Relaxed point defects in Ca3GaN3 (P63/m)

Each is one defect in a periodic cell, named by the atoms that it adds and removes. Nearby atoms may have rearranged, and its site needn't be the most stable one. Unless it was free, the lattice is the bulk crystal's, which may come from another functional.

One N vacancy (Ca36Ga12N35, charge +2, atomic moments summing to 0.5 μB), loosely relaxed in r2SCAN:
83
Lattice="0 0 10.0993 10.735 6.1979 0 0 12.3958 0" pbc="T T T"
Ca 1.604 1.734 1.262
Ca 4.346 3.997 1.262
Ga 0.021 4.23 1.26
N 1.871 4.271 1.262
N 6.062 5.651 1.262
Ca 8.318 6.498 1.261
Ca 1.372 6.687 1.262
Ca 5.068 7.959 1.262
N 2.777 8.629 1.263
Ca 0.745 10.232 1.263
Ga 3.556 10.348 1.262
Ca 7.778 10.408 1.261
N 5.443 10.515 1.261
N 2.477 11.908 1.261
N 9.644 11.898 1.263
Ca 4.878 12.83 1.26
Ca 8.665 14.157 1.261
N 6.336 14.769 1.262
Ga 7.126 16.468 1.262
N 9.012 16.668 1.261
N 1.659 1.91 3.748
N 8.289 6.728 3.731
Ga 7.172 8.262 3.734
N 8.014 9.965 3.705
Ga 3.569 2.06 3.783
N 4.366 3.778 3.777
Ca 2.075 4.456 3.807
Ca 5.826 5.76 3.796
N 1.093 6.702 3.776
N 5.291 8.11 3.777
Ga 0.008 8.261 3.783
Ca 2.827 8.38 3.797
N 0.808 9.975 3.781
Ca 5.646 10.649 3.803
Ca 2.244 11.958 3.796
Ca 9.444 11.976 3.81
N 4.638 12.897 3.791
N 8.853 14.289 3.783
Ca 6.396 14.547 3.794
Ca 9.238 16.832 3.794
Ca 9.991 8.377 3.94
Ca 1.541 1.738 6.311
Ca 4.346 4.015 6.312
Ga 0.013 4.145 6.311
N 1.893 4.28 6.311
N 6.088 5.687 6.311
Ca 1.333 6.639 6.31
Ca 8.431 6.598 6.311
Ca 5.094 7.949 6.312
N 2.789 8.616 6.313
N 9.933 8.611 6.312
Ca 0.761 10.218 6.312
Ca 7.908 10.221 6.311
Ga 3.584 10.334 6.311
N 5.484 10.49 6.311
N 2.498 11.889 6.311
N 9.644 11.87 6.311
Ca 4.895 12.825 6.31
Ca 8.667 14.144 6.31
N 6.349 14.804 6.311
Ga 7.158 16.512 6.311
N 9.043 16.693 6.311
Ca 9.991 8.378 8.683
Ga 3.569 2.059 8.84
N 4.366 3.778 8.844
Ca 2.076 4.456 8.817
Ca 5.828 5.759 8.829
N 1.093 6.702 8.848
N 5.292 8.109 8.848
Ga 0.008 8.261 8.841
Ca 2.826 8.38 8.824
N 0.807 9.975 8.841
Ca 5.646 10.649 8.819
Ca 2.244 11.958 8.83
Ca 9.444 11.976 8.813
N 4.64 12.898 8.833
N 8.853 14.288 8.843
Ca 6.397 14.549 8.827
Ca 9.236 16.831 8.83
N 1.659 1.91 8.873
N 8.29 6.729 8.892
Ga 7.173 8.262 8.889
N 8.015 9.965 8.914

One Ca vacancy (Ca35Ga12N36, charge -1, atomic moments summing to 0.7 μB), relaxed in r2SCAN:
83
Lattice="0 0 10.0993 10.735 6.1979 0 0 12.3958 0" pbc="T T T"
Ga 0.101 4.016 1.258
Ca 4.308 3.985 1.258
N 1.933 4.416 1.254
N 6.075 5.666 1.257
Ca 1.276 6.637 1.258
Ca 8.486 6.613 1.258
Ca 5.12 7.906 1.258
N 2.814 8.524 1.258
N 9.823 8.643 1.261
Ca 0.775 10.186 1.258
Ga 3.619 10.24 1.258
Ca 7.952 10.223 1.257
N 5.502 10.466 1.258
N 2.533 11.741 1.258
N 9.709 11.845 1.258
Ca 4.768 12.813 1.258
Ca 8.656 14.122 1.257
N 6.348 14.785 1.259
Ga 7.15 16.504 1.258
N 9.04 16.664 1.258
Ca 10.03 8.352 3.702
Ca 2.2 12.035 3.663
Ga 3.564 2.099 3.786
N 4.399 3.8 3.781
Ca 2.087 4.483 3.785
Ca 5.859 5.774 3.784
N 1.082 6.726 3.803
N 8.259 6.703 3.779
N 5.288 8.1 3.791
Ga 7.184 8.271 3.788
Ca 2.821 8.379 3.776
N 0.79 9.988 3.775
N 7.961 9.995 3.799
Ca 5.653 10.648 3.772
Ca 9.442 11.952 3.773
N 4.622 12.922 3.767
N 8.835 14.288 3.781
Ga 10.726 14.466 3.791
Ca 6.378 14.559 3.765
Ca 9.222 16.836 3.778
N 1.688 1.992 3.935
Ca 1.513 1.758 6.306
Ca 4.334 4.029 6.308
Ga 0.006 4.133 6.307
Ga 7.155 4.134 6.308
N 1.896 4.341 6.305
N 6.073 5.691 6.306
Ca 1.293 6.649 6.306
Ca 8.487 6.644 6.307
Ca 5.093 7.967 6.306
N 2.781 8.621 6.307
N 9.931 8.619 6.31
Ca 0.768 10.235 6.308
Ca 7.928 10.212 6.309
Ga 3.564 10.35 6.307
N 5.457 10.517 6.307
N 2.478 11.897 6.307
N 9.648 11.887 6.306
Ca 4.844 12.837 6.305
Ca 8.655 14.136 6.306
N 6.345 14.81 6.308
N 9.045 16.688 6.307
N 1.689 1.991 8.679
Ga 3.565 2.099 8.83
N 4.397 3.802 8.831
Ca 2.083 4.482 8.829
Ca 5.864 5.77 8.832
N 1.082 6.727 8.81
N 8.261 6.706 8.838
N 5.286 8.096 8.824
Ga 7.183 8.27 8.829
Ca 2.821 8.384 8.835
N 0.786 9.99 8.839
N 7.958 9.995 8.817
Ca 5.648 10.645 8.842
Ca 9.446 11.949 8.842
N 8.835 14.284 8.836
Ga 10.725 14.467 8.824
Ca 6.379 14.565 8.847
Ca 9.215 16.833 8.839
Ca 10.029 8.359 8.91
N 4.625 12.924 8.851
Ca 2.206 12.033 8.955

One Ga vacancy (Ca36Ga11N36, charge -2, atomic moments summing to 0.7 μB), loosely relaxed in r2SCAN:
83
Lattice="0 0 10.0993 10.735 6.1979 0 0 12.3958 0" pbc="T T T"
Ca 1.34 2.152 1.26
Ca 4.383 4.015 1.262
N 2.148 4.395 1.261
N 6.089 5.682 1.26
Ca 1.213 6.467 1.26
Ca 8.451 6.566 1.26
Ca 5.09 7.938 1.261
N 9.786 8.391 1.262
N 2.772 8.603 1.262
Ca 8.187 10.123 1.261
Ca 0.769 10.213 1.262
Ga 3.586 10.318 1.261
N 5.477 10.485 1.26
N 2.5 11.867 1.261
N 9.536 12.081 1.26
Ca 4.849 12.825 1.26
Ca 8.643 14.19 1.261
N 6.349 14.797 1.261
Ga 7.158 16.514 1.26
N 9.049 16.636 1.26
Ca 2.095 4.473 3.708
Ca 2.806 8.363 3.75
Ca 9.969 8.356 3.7
Ca 5.677 10.646 3.745
Ca 2.241 12.011 3.726
N 1.688 1.946 3.789
Ga 3.575 2.084 3.778
N 4.429 3.773 3.824
Ca 5.839 5.77 3.793
N 1.07 6.711 3.803
N 8.209 6.672 3.832
N 5.267 8.104 3.787
Ga 7.165 8.253 3.782
N 0.799 9.985 3.787
N 7.973 9.969 3.799
Ca 9.442 11.947 3.762
N 4.651 12.908 3.785
N 8.838 14.303 3.809
Ga 10.727 14.462 3.79
Ca 6.388 14.564 3.791
Ca 9.228 16.84 3.792
Ca 1.497 1.767 6.311
Ca 4.325 4.014 6.311
Ga 0.005 4.127 6.311
Ga 7.154 4.129 6.311
N 1.893 4.305 6.31
N 6.056 5.679 6.31
Ca 1.305 6.619 6.31
Ca 8.477 6.633 6.31
Ca 5.083 7.959 6.311
N 2.776 8.616 6.311
N 9.933 8.609 6.313
Ca 0.772 10.221 6.311
Ca 7.931 10.208 6.311
Ga 3.575 10.338 6.311
N 5.467 10.499 6.31
N 2.486 11.894 6.31
N 9.649 11.879 6.31
Ca 4.872 12.824 6.309
Ca 8.667 14.128 6.31
N 6.366 14.795 6.311
N 9.047 16.687 6.309
N 1.688 1.946 8.834
Ga 3.574 2.084 8.844
N 4.428 3.773 8.796
Ca 5.84 5.769 8.829
N 1.069 6.711 8.818
N 8.209 6.672 8.79
N 5.267 8.104 8.836
Ga 7.165 8.253 8.84
N 0.799 9.986 8.833
N 7.974 9.969 8.821
N 4.652 12.909 8.837
N 8.838 14.302 8.814
Ga 10.727 14.462 8.831
Ca 6.388 14.565 8.827
Ca 9.226 16.84 8.829
Ca 2.094 4.473 8.915
Ca 2.806 8.363 8.87
Ca 9.969 8.356 8.92
Ca 5.678 10.646 8.877
Ca 9.442 11.947 8.861
Ca 2.241 12.012 8.899

One interstitial N atom (Ca36Ga12N37, charge +1, atomic moments summing to 1.3 μB), loosely relaxed in r2SCAN:
85
Lattice="0 0 10.0993 10.735 6.1979 0 0 12.3958 0" pbc="T T T"
Ca 1.796 1.771 1.262
Ca 4.34 4.016 1.263
Ga 0.069 4.343 1.262
N 1.897 4.311 1.261
N 6.023 5.645 1.261
Ca 8.267 6.501 1.262
Ca 1.381 6.745 1.262
N 10.308 7.616 1.257
Ca 5.07 7.958 1.261
N 2.782 8.647 1.263
N 9.808 8.78 1.264
Ca 0.737 10.321 1.263
Ga 3.592 10.349 1.261
Ca 7.842 10.314 1.263
N 5.484 10.494 1.261
N 2.546 11.91 1.26
N 9.616 11.924 1.26
Ca 4.927 12.813 1.262
Ca 8.663 14.161 1.261
N 6.32 14.759 1.263
Ga 7.1 16.459 1.262
N 8.978 16.655 1.261
N 1.701 1.934 3.784
N 4.381 3.791 3.785
Ca 2.079 4.469 3.818
Ca 5.805 5.775 3.804
N 1.085 6.725 3.776
N 8.207 6.705 3.786
N 5.253 8.124 3.783
Ga 7.143 8.268 3.774
Ca 9.991 8.312 3.842
Ca 2.806 8.413 3.8
N 0.789 10.006 3.776
N 7.986 9.97 3.757
Ca 5.65 10.652 3.804
Ca 2.258 11.983 3.79
Ca 9.426 11.975 3.815
N 4.661 12.904 3.8
N 8.844 14.303 3.792
Ga 3.596 14.468 3.816
Ga 10.732 14.481 3.778
Ca 6.399 14.563 3.796
Ca 9.212 16.853 3.79
Ca 1.531 1.757 6.312
Ca 4.344 4.021 6.313
Ga 0.005 4.131 6.311
Ga 7.142 4.134 6.311
N 1.891 4.304 6.31
N 6.059 5.694 6.31
Ca 1.315 6.645 6.312
Ca 8.43 6.621 6.311
Ca 5.069 7.951 6.311
N 2.766 8.634 6.313
N 9.941 8.598 6.313
Ca 0.749 10.246 6.313
Ca 7.921 10.207 6.313
Ga 3.579 10.346 6.311
N 5.476 10.489 6.31
N 2.499 11.903 6.31
N 9.648 11.878 6.31
Ca 4.908 12.827 6.312
Ca 8.656 14.152 6.311
N 6.347 14.813 6.313
N 9.031 16.696 6.311
N 1.702 1.934 8.841
N 4.382 3.791 8.836
Ca 2.079 4.468 8.806
Ca 5.804 5.776 8.821
N 8.206 6.705 8.84
N 5.253 8.125 8.842
Ga 7.143 8.268 8.85
Ca 9.991 8.313 8.78
Ca 2.806 8.414 8.822
N 0.789 10.006 8.846
Ca 5.649 10.652 8.821
Ca 2.259 11.982 8.833
Ca 9.426 11.975 8.809
N 4.661 12.904 8.828
N 8.844 14.302 8.833
Ga 3.597 14.468 8.808
Ga 10.731 14.481 8.847
Ca 6.399 14.563 8.826
Ca 9.213 16.853 8.834
N 1.086 6.725 8.852
N 7.985 9.97 8.865

One interstitial N atom (Ca36Ga12N37, charge +3), loosely relaxed in r2SCAN:
85
Lattice="0 0 10.0993 10.735 6.1979 0 0 12.3958 0" pbc="T T T"
N 3.356 12.913 0.39
N 2.705 11.917 0.994
N 1.89 4.337 1.23
N 6.083 5.655 1.25
Ca 8.505 6.654 1.248
N 9.939 8.655 1.247
Ca 0.767 10.236 1.236
Ga 3.746 10.21 1.173
Ga 10.723 10.387 1.249
Ca 1.496 1.911 1.275
Ca 4.366 3.974 1.278
Ca 1.296 6.664 1.263
Ca 5.111 7.82 1.28
N 2.77 8.664 1.255
Ca 7.954 10.171 1.271
N 5.55 10.478 1.274
N 9.629 11.918 1.263
Ca 8.744 14.185 1.274
N 6.435 14.819 1.264
Ga 7.216 16.549 1.26
N 9.103 16.718 1.251
Ca 5.424 12.804 1.593
N 1.718 1.882 3.734
Ga 3.598 2.077 3.748
N 0.841 10.032 3.725
N 4.406 3.776 3.784
Ca 2.08 4.494 3.776
Ca 5.872 5.759 3.806
N 1.092 6.748 3.77
N 8.254 6.712 3.774
N 5.271 8.089 3.797
Ga 0.01 8.299 3.764
Ga 7.17 8.252 3.787
Ca 2.83 8.391 3.79
Ca 9.968 8.411 3.775
N 7.94 9.986 3.789
Ca 2.293 11.972 3.848
Ca 9.415 11.982 3.794
N 4.692 12.9 3.799
N 8.859 14.344 3.796
Ca 9.245 16.888 3.776
Ca 5.644 10.546 3.856
Ca 6.454 14.678 3.866
Ca 1.48 1.83 6.237
Ca 0.726 10.178 6.245
Ca 4.882 12.843 6.163
Ca 4.324 4.019 6.3
N 1.888 4.324 6.295
N 6.058 5.664 6.326
Ca 8.474 6.636 6.296
Ca 1.283 6.656 6.284
Ca 5.077 7.919 6.318
N 2.762 8.642 6.308
N 9.923 8.643 6.282
Ca 7.916 10.227 6.316
Ga 3.572 10.34 6.342
Ga 10.723 10.363 6.301
N 2.504 11.925 6.303
N 9.641 11.909 6.315
Ca 8.66 14.132 6.322
Ga 7.152 16.518 6.347
N 9.036 16.674 6.302
N 5.451 10.55 6.371
N 6.324 14.776 6.386
Ca 1.932 11.962 8.603
N 1.571 1.937 8.755
Ga 3.388 2.183 8.827
Ca 2.03 4.579 8.813
Ca 5.86 5.759 8.832
N 1.057 6.75 8.837
N 8.236 6.704 8.826
Ga 7.151 8.241 8.836
Ca 2.789 8.389 8.802
Ca 9.929 8.428 8.803
N 0.761 9.992 8.827
N 7.925 9.975 8.836
Ca 5.629 10.52 8.842
Ca 9.383 11.971 8.839
N 8.798 14.314 8.843
Ga 10.686 14.473 8.832
Ca 9.193 16.857 8.819
N 4.401 3.703 8.852
N 5.252 8.083 8.858
Ca 6.409 14.592 8.876
N 4.166 12.682 9.432

One interstitial N atom (Ca36Ga12N37, charge -1), loosely relaxed in r2SCAN:
85
Lattice="0 0 10.0993 10.735 6.1979 0 0 12.3958 0" pbc="T T T"
Ca 1.738 1.766 1.262
Ca 4.307 4.015 1.264
Ga 0.047 4.226 1.263
N 1.926 4.394 1.262
N 5.997 5.655 1.262
Ca 8.325 6.557 1.261
Ca 1.323 6.708 1.262
N 10.386 7.44 1.262
Ca 5.07 7.95 1.262
N 2.772 8.632 1.263
N 9.794 8.725 1.262
Ca 7.92 10.242 1.263
Ga 3.594 10.328 1.263
Ca 0.697 10.418 1.265
N 5.489 10.478 1.262
N 2.578 11.903 1.263
N 9.645 11.937 1.261
Ca 4.928 12.805 1.261
Ca 8.656 14.152 1.262
N 6.317 14.771 1.263
Ga 7.089 16.487 1.262
N 8.967 16.64 1.262
Ca 10.018 8.246 3.678
N 1.737 1.941 3.82
N 4.402 3.802 3.796
Ca 2.078 4.465 3.79
Ca 5.807 5.796 3.798
N 1.081 6.743 3.793
N 8.172 6.695 3.822
N 5.243 8.128 3.789
Ga 7.145 8.28 3.793
Ca 2.802 8.403 3.783
N 0.785 10.019 3.776
N 7.948 9.995 3.802
Ca 5.661 10.655 3.79
Ca 2.26 12.007 3.785
Ca 9.428 11.962 3.788
N 4.681 12.911 3.804
N 8.839 14.309 3.799
Ga 3.615 14.48 3.81
Ga 10.724 14.491 3.78
Ca 6.408 14.569 3.79
Ca 9.213 16.874 3.78
Ca 1.509 1.769 6.31
Ca 4.33 4.027 6.312
Ga 7.146 4.145 6.311
N 1.885 4.319 6.311
N 6.043 5.69 6.311
Ca 1.296 6.639 6.31
Ca 8.455 6.649 6.31
Ca 5.066 7.958 6.311
N 2.755 8.633 6.312
N 9.94 8.596 6.312
Ca 0.747 10.244 6.312
Ca 7.928 10.206 6.312
Ga 3.57 10.344 6.311
Ga 10.73 10.319 6.311
N 5.458 10.493 6.311
N 2.487 11.899 6.311
N 9.649 11.882 6.31
Ca 4.898 12.827 6.309
Ca 8.66 14.149 6.311
N 6.354 14.816 6.312
N 9.036 16.705 6.31
N 1.737 1.934 8.806
N 4.394 3.805 8.825
Ca 2.065 4.461 8.834
Ca 5.82 5.786 8.827
N 1.087 6.748 8.832
N 8.177 6.699 8.802
N 5.244 8.12 8.836
Ga 7.146 8.281 8.832
Ca 2.803 8.418 8.838
N 0.778 10.024 8.846
N 7.942 9.998 8.821
Ca 5.65 10.649 8.833
Ca 2.272 12 8.842
Ca 9.439 11.954 8.836
N 4.688 12.915 8.819
N 8.839 14.302 8.826
Ga 3.615 14.48 8.814
Ga 10.723 14.491 8.844
Ca 6.409 14.584 8.83
Ca 9.198 16.866 8.844
Ca 10.019 8.258 8.943

One interstitial N atom (Ca36Ga12N37, charge -3), loosely relaxed in r2SCAN:
85
Lattice="0 0 10.0993 10.735 6.1979 0 0 12.3958 0" pbc="T T T"
Ca 1.451 1.618 1.257
Ca 4.254 4.134 1.258
Ga 7.205 4.172 1.257
N 1.771 4.48 1.256
N 6.173 5.757 1.256
Ca 1.215 6.664 1.256
Ca 8.489 6.654 1.256
Ca 5.093 7.916 1.256
N 2.792 8.517 1.256
N 9.82 8.671 1.256
Ca 0.78 10.12 1.257
Ca 7.887 10.226 1.257
Ga 3.586 10.269 1.257
N 5.476 10.366 1.255
Ga 10.678 10.358 1.256
N 2.397 11.695 1.256
N 9.555 11.921 1.256
Ca 5.028 12.838 1.257
Ca 8.737 14.214 1.256
N 3.58 14.461 1.256
N 6.565 14.825 1.259
N 9.12 16.755 1.255
Ga 3.58 2.068 3.257
N 1.661 1.889 3.789
N 4.383 3.819 3.79
Ca 2.079 4.406 3.779
Ca 5.837 5.745 3.776
N 1.061 6.702 3.818
N 8.264 6.721 3.804
N 5.266 8.08 3.804
Ga 0 8.265 3.834
Ca 2.82 8.344 3.769
Ga 7.156 8.264 3.791
Ca 10 8.384 3.775
N 0.824 9.966 3.814
N 7.94 9.994 3.802
Ca 5.635 10.668 3.777
Ca 2.306 11.994 3.781
Ca 9.394 11.981 3.77
N 4.694 12.89 3.79
N 8.85 14.325 3.817
Ca 6.354 14.595 3.78
Ca 9.258 16.866 3.77
Ca 1.545 1.766 6.307
Ca 4.333 3.976 6.307
Ga 7.163 4.146 6.307
N 1.872 4.305 6.305
N 6.081 5.695 6.306
Ca 1.313 6.612 6.305
Ca 8.483 6.634 6.305
Ca 5.079 7.933 6.306
N 2.782 8.595 6.306
N 9.921 8.62 6.306
Ca 0.775 10.227 6.306
Ca 7.907 10.23 6.306
Ga 3.585 10.32 6.306
Ga 10.723 10.332 6.306
N 5.467 10.481 6.305
N 2.493 11.866 6.305
N 9.63 11.888 6.305
Ca 4.855 12.854 6.306
Ca 8.647 14.154 6.306
N 6.371 14.823 6.308
N 9.058 16.709 6.304
N 1.66 1.888 8.823
N 4.383 3.818 8.825
Ca 2.079 4.405 8.832
Ca 5.838 5.745 8.837
N 1.062 6.702 8.795
N 8.264 6.721 8.81
N 5.267 8.079 8.809
Ga 0 8.265 8.778
Ca 2.821 8.344 8.841
Ga 7.157 8.265 8.823
Ca 10 8.383 8.836
N 0.824 9.966 8.795
N 7.941 9.995 8.807
Ca 5.636 10.667 8.836
Ca 2.305 11.995 8.831
Ca 9.395 11.982 8.842
N 4.694 12.889 8.824
N 8.85 14.326 8.796
Ca 6.353 14.595 8.83
Ca 9.259 16.866 8.841
Ga 3.579 2.066 9.358

One interstitial N atom (Ca36Ga12N37, charge +2, atomic moments summing to 0.7 μB), loosely relaxed in r2SCAN:
85
Lattice="0 0 10.0993 10.735 6.1979 0 0 12.3958 0" pbc="T T T"
N 3.397 12.964 0.435
N 2.657 11.894 0.975
Ca 1.51 1.879 1.246
N 1.891 4.33 1.232
Ca 8.5 6.656 1.247
N 9.937 8.651 1.249
Ca 0.787 10.262 1.222
Ga 3.719 10.256 1.195
N 9.104 16.726 1.25
Ca 4.363 3.963 1.269
N 6.077 5.664 1.251
Ca 1.306 6.658 1.26
Ca 5.104 7.861 1.277
N 2.772 8.66 1.253
Ca 7.954 10.176 1.272
N 5.555 10.434 1.286
Ga 10.729 10.378 1.253
N 9.634 11.916 1.264
Ca 8.741 14.194 1.274
N 6.444 14.83 1.273
Ga 7.215 16.559 1.263
Ca 5.4 12.795 1.553
N 1.719 1.881 3.732
N 0.838 10.028 3.736
Ga 3.6 14.467 3.744
N 4.405 3.776 3.784
Ca 2.082 4.483 3.773
Ca 5.862 5.76 3.8
N 1.093 6.746 3.772
N 8.255 6.71 3.775
N 5.273 8.087 3.812
Ga 0.012 8.299 3.767
Ga 7.17 8.251 3.792
Ca 2.828 8.393 3.783
Ca 9.976 8.406 3.771
N 7.943 9.984 3.795
Ca 5.647 10.55 3.845
Ca 2.295 11.972 3.832
Ca 9.418 11.985 3.79
N 4.699 12.902 3.807
N 8.86 14.343 3.798
Ca 9.248 16.884 3.773
Ca 6.448 14.669 3.857
Ca 1.475 1.823 6.249
Ca 4.87 12.835 6.175
Ca 4.319 4.018 6.307
N 1.881 4.326 6.283
N 6.052 5.663 6.326
Ca 8.47 6.63 6.297
Ca 1.288 6.651 6.287
Ca 5.067 7.919 6.32
N 2.759 8.636 6.307
N 9.914 8.642 6.277
Ca 0.73 10.191 6.26
Ca 7.913 10.231 6.319
Ga 3.565 10.339 6.335
Ga 10.719 10.36 6.296
N 2.494 11.917 6.288
N 9.638 11.91 6.315
Ca 8.647 14.133 6.328
Ga 7.144 16.516 6.348
N 9.029 16.675 6.302
N 5.445 10.544 6.367
N 6.317 14.779 6.38
Ca 2.001 11.976 8.648
N 1.567 1.957 8.73
Ga 3.412 2.129 8.84
Ca 2.034 4.537 8.81
Ca 5.853 5.758 8.838
N 1.062 6.741 8.836
N 8.235 6.708 8.824
N 5.25 8.085 8.85
Ga 7.147 8.247 8.833
Ca 2.787 8.397 8.814
Ca 9.937 8.429 8.801
N 0.759 9.989 8.815
N 7.922 9.981 8.834
Ca 9.392 11.968 8.844
N 8.8 14.309 8.845
Ga 10.691 14.469 8.827
Ca 9.194 16.854 8.82
N 4.387 3.705 8.855
Ca 5.619 10.542 8.859
Ca 6.384 14.579 8.892
N 4.231 12.731 9.404

One interstitial N atom (Ca36Ga12N37, charge -2, atomic moments summing to 0.8 μB), loosely relaxed in r2SCAN:
85
Lattice="0 0 10.0993 10.735 6.1979 0 0 12.3958 0" pbc="T T T"
Ca 1.375 1.515 1.257
N 3.496 2.145 1.254
Ca 4.332 4.178 1.256
Ga 7.212 4.166 1.257
N 1.842 4.398 1.256
N 6.185 5.762 1.257
Ca 1.27 6.627 1.256
Ca 8.491 6.646 1.256
Ca 5.108 7.93 1.256
N 2.796 8.524 1.256
N 9.838 8.653 1.256
Ca 0.779 10.126 1.257
Ca 7.906 10.235 1.257
Ga 3.584 10.266 1.257
Ga 10.718 10.317 1.257
N 5.471 10.415 1.255
N 2.423 11.725 1.256
N 9.629 11.894 1.256
Ca 4.933 12.823 1.255
Ca 8.708 14.183 1.256
N 6.503 14.833 1.258
N 9.116 16.732 1.255
Ga 3.552 2.091 3.329
N 1.644 1.889 3.789
N 4.381 3.826 3.792
Ca 2.079 4.418 3.807
Ca 5.845 5.759 3.79
N 1.074 6.696 3.803
N 8.261 6.721 3.803
N 5.271 8.095 3.798
Ga 0.003 8.257 3.814
Ca 2.825 8.344 3.775
Ga 7.16 8.27 3.789
Ca 9.991 8.385 3.787
N 0.824 9.961 3.807
N 7.946 9.999 3.792
Ca 5.643 10.677 3.776
Ca 2.293 11.987 3.807
Ca 9.411 11.974 3.774
N 4.663 12.908 3.762
N 8.851 14.31 3.801
Ca 6.353 14.592 3.782
Ca 9.258 16.858 3.774
Ca 1.537 1.768 6.306
Ca 4.337 3.983 6.306
Ga 7.164 4.141 6.307
N 1.872 4.308 6.306
N 6.084 5.694 6.306
Ca 1.308 6.622 6.306
Ca 8.48 6.632 6.305
Ca 5.091 7.943 6.306
N 2.789 8.596 6.306
N 9.919 8.624 6.306
Ca 0.772 10.212 6.306
Ca 7.907 10.23 6.307
Ga 3.586 10.322 6.306
Ga 10.722 10.334 6.306
N 5.467 10.504 6.305
N 2.49 11.867 6.306
N 9.635 11.891 6.306
Ca 4.844 12.865 6.304
Ca 8.652 14.15 6.306
N 6.367 14.819 6.307
N 9.058 16.699 6.305
N 1.644 1.889 8.822
N 4.382 3.827 8.819
Ca 2.08 4.419 8.807
Ca 5.846 5.759 8.823
N 1.074 6.696 8.811
N 8.26 6.721 8.811
N 5.271 8.095 8.816
Ga 0.003 8.257 8.8
Ca 2.825 8.344 8.835
Ga 7.161 8.271 8.825
Ca 9.991 8.384 8.824
N 0.824 9.961 8.804
N 7.946 9.999 8.818
Ca 5.644 10.677 8.837
Ca 2.294 11.987 8.808
Ca 9.411 11.973 8.838
N 4.664 12.907 8.85
N 8.851 14.31 8.814
Ca 6.353 14.593 8.828
Ca 9.257 16.857 8.838
Ga 3.552 2.091 9.28

One interstitial Ga atom (Ca36Ga13N36, charge +2, atomic moments summing to 0.6 μB), loosely relaxed in r2SCAN:
85
Lattice="0 0 10.0993 10.735 6.1979 0 0 12.3958 0" pbc="T T T"
Ga 4.816 3.476 0.655
N 6.407 14.782 1.124
N 5.717 5.294 1.191
Ca 1.066 6.705 1.211
Ca 5.15 8.04 1.202
Ca 7.886 10.203 1.232
N 5.444 10.455 1.249
N 9.565 11.876 1.245
Ca 4.841 12.792 1.237
Ca 8.644 14.094 1.222
Ca 1.626 1.836 1.267
N 1.809 4.459 1.304
Ca 8.66 6.654 1.252
N 2.819 8.508 1.272
N 9.979 8.608 1.261
Ca 0.754 10.188 1.263
Ga 3.552 10.28 1.259
Ga 10.688 10.344 1.268
N 2.478 11.832 1.252
Ga 7.22 16.525 1.261
N 9.06 16.696 1.264
Ca 3.64 5.482 2.217
Ga 3.573 2.136 3.704
N 8.236 6.658 3.727
N 5.247 7.929 3.707
Ga 7.131 8.216 3.732
N 4.665 12.965 3.734
N 8.844 14.271 3.749
N 1.677 1.896 3.796
N 1.112 6.655 3.764
Ga 0.008 8.21 3.777
Ca 9.963 8.329 3.791
Ca 2.799 8.391 3.808
N 0.814 9.929 3.772
N 7.922 9.928 3.757
Ca 5.637 10.65 3.756
Ca 9.37 11.927 3.777
Ca 2.263 11.978 3.772
Ca 6.4 14.564 3.783
Ca 9.274 16.807 3.799
N 4.245 3.91 3.893
Ca 6.007 5.689 3.921
Ca 1.834 4.299 4.007
N 5.456 10.446 6.245
Ca 4.862 12.788 6.246
Ca 1.493 1.695 6.332
Ca 4.326 3.999 6.323
N 6.102 5.652 6.342
Ca 1.315 6.589 6.329
Ca 8.484 6.596 6.334
Ca 5.073 7.912 6.295
N 2.773 8.574 6.319
N 9.912 8.563 6.315
Ca 0.772 10.183 6.302
Ca 7.891 10.175 6.284
Ga 3.569 10.293 6.301
N 9.634 11.844 6.281
N 2.494 11.853 6.29
Ca 8.69 14.106 6.261
N 6.363 14.778 6.254
Ga 7.179 16.486 6.327
N 9.062 16.66 6.3
N 1.858 4.243 6.418
Ga 10.699 10.284 6.391
Ca 6.473 14.41 8.685
N 4.49 3.684 8.817
Ca 5.869 5.749 8.807
N 1.066 6.672 8.821
N 5.281 8.063 8.823
Ga 7.171 8.239 8.83
Ca 2.819 8.327 8.837
Ca 10 8.365 8.844
N 0.803 9.942 8.846
N 7.959 9.953 8.818
Ca 5.637 10.61 8.794
Ca 2.237 11.908 8.837
Ca 9.408 11.926 8.801
N 4.673 12.829 8.79
N 8.849 14.268 8.805
Ga 3.58 14.354 8.829
Ga 10.732 14.431 8.793
Ca 9.232 16.8 8.816
N 1.707 1.893 8.858
Ca 2.116 4.438 8.915
N 8.24 6.671 8.905
